Relaxed structures from a DFT study of HCl adsorbed on a free monolayer of MoS2

They can include metastable forms and reference structures, such as a clean host or a free molecule. Learned potentials proposed many of the starting structures, and made any amorphous part.

A slab (ClHMo16S32), relaxed in r2SCAN+rVV10 with the first atom held:
50
Lattice="12.6927 0 0 -6.3464 10.9922 0 0 0 20" pbc="T T F"
S 1.587 0.916 5
S 4.761 0.916 4.996
S 7.933 0.916 4.996
S 11.106 0.916 4.995
S 0 3.665 4.997
S 3.174 3.665 4.996
S 6.347 3.664 4.997
S 9.52 3.665 4.996
S -1.586 6.412 4.998
S 1.587 6.412 4.998
S 4.76 6.412 4.996
S 7.934 6.412 4.996
S -3.173 9.159 4.997
S 0 9.16 4.998
S 3.174 9.16 4.997
S 6.346 9.16 4.995
Mo -0.004 1.833 6.552
Mo 3.178 1.835 6.552
Mo 6.347 1.832 6.552
Mo 9.52 1.832 6.551
Mo -1.586 4.58 6.553
Mo 1.587 4.58 6.553
Mo 4.761 4.581 6.552
Mo 7.934 4.58 6.552
Mo -3.173 7.328 6.553
Mo 0 7.328 6.553
Mo 3.174 7.328 6.552
Mo 6.347 7.328 6.551
Mo -4.76 10.072 6.552
Mo -1.587 10.076 6.553
Mo 1.587 10.076 6.552
Mo 4.761 10.076 6.552
S 1.588 0.917 8.1
S 4.762 0.916 8.108
S 7.934 0.916 8.107
S 11.103 0.916 8.107
S 0 3.664 8.109
S 3.175 3.666 8.108
S 6.347 3.664 8.107
S 9.519 3.664 8.108
S -1.586 6.412 8.108
S 1.587 6.412 8.108
S 4.761 6.413 8.107
S 7.933 6.412 8.108
S -3.173 9.159 8.109
S 0.001 9.161 8.108
S 3.174 9.161 8.108
S 6.345 9.157 8.107
H 0.866 0.506 10.399
Cl 0.201 0.127 11.434

A slab (ClHMo16S32), relaxed in r2SCAN+rVV10 with the first atom held:
50
Lattice="12.6927 0 0 -6.3464 10.9922 0 0 0 20" pbc="T T F"
S 1.587 0.916 5
S 4.76 0.915 5.002
S 7.933 0.915 5.002
S 11.106 0.915 5.001
S 0.001 3.663 5.001
S 3.174 3.663 5
S 6.348 3.662 5.001
S 9.521 3.663 5.002
S -1.585 6.411 5.001
S 1.587 6.411 5.001
S 4.76 6.411 5
S 7.934 6.411 5.001
S -3.171 9.159 5
S 0.001 9.159 5.002
S 3.174 9.159 5.001
S 6.346 9.159 4.999
Mo 0 1.831 6.556
Mo 3.174 1.832 6.557
Mo 6.347 1.831 6.558
Mo 9.52 1.831 6.557
Mo -1.585 4.579 6.557
Mo 1.588 4.579 6.557
Mo 4.761 4.579 6.555
Mo 7.934 4.579 6.556
Mo -3.172 7.327 6.556
Mo 0.001 7.327 6.557
Mo 3.174 7.327 6.556
Mo 6.347 7.327 6.555
Mo -4.759 10.074 6.553
Mo -1.586 10.076 6.557
Mo 1.587 10.075 6.557
Mo 4.761 10.075 6.556
S 1.586 0.911 8.107
S 4.759 0.915 8.114
S 7.933 0.915 8.113
S 11.107 0.915 8.112
S 0.002 3.662 8.113
S 3.176 3.665 8.111
S 6.347 3.664 8.112
S 9.521 3.663 8.112
S -1.586 6.411 8.112
S 1.588 6.411 8.112
S 4.761 6.41 8.111
S 7.934 6.411 8.111
S -3.173 9.159 8.111
S 0 9.159 8.112
S 3.175 9.159 8.112
S 6.348 9.159 8.11
Cl 2.113 1.99 11.339
H 2.425 2.639 12.397
